Relaxed structures from a DFT study of gaseous RuCl2Br; name: bromodichlororuthenium

They can include metastable forms and fragments. An ion may have rearranged or come apart. Learned potentials proposed many of the starting structures.

The neutral form of RuCl2Br (1 Br, 2 Cl and 1 Ru atoms, quartet), relaxed in ωB97X-D3(BJ):
4
pbc="F F F"
Ru -0.203 -0.194 0.122
Cl 0.942 -2.048 0.41
Cl -2.055 0.982 0.26
Br 1.316 1.261 -0.792

The cation of RuCl2Br (1 Br, 2 Cl and 1 Ru atoms, charge +1, triplet), relaxed in ωB97X-D3(BJ):
4
pbc="F F F"
Ru -0.024 -0.021 0.043
Cl 0.873 -1.616 1.055
Cl -1.801 0.872 0.69
Br 0.953 0.765 -1.787

The anion of RuCl2Br (1 Br, 2 Cl and 1 Ru atoms, charge -1, quintet), relaxed in ωB97X-D3(BJ):
4
pbc="F F F"
Ru -0.026 -0.023 0.022
Cl 0.654 -2.179 0.622
Cl -2.154 0.76 0.59
Br 1.526 1.441 -1.235
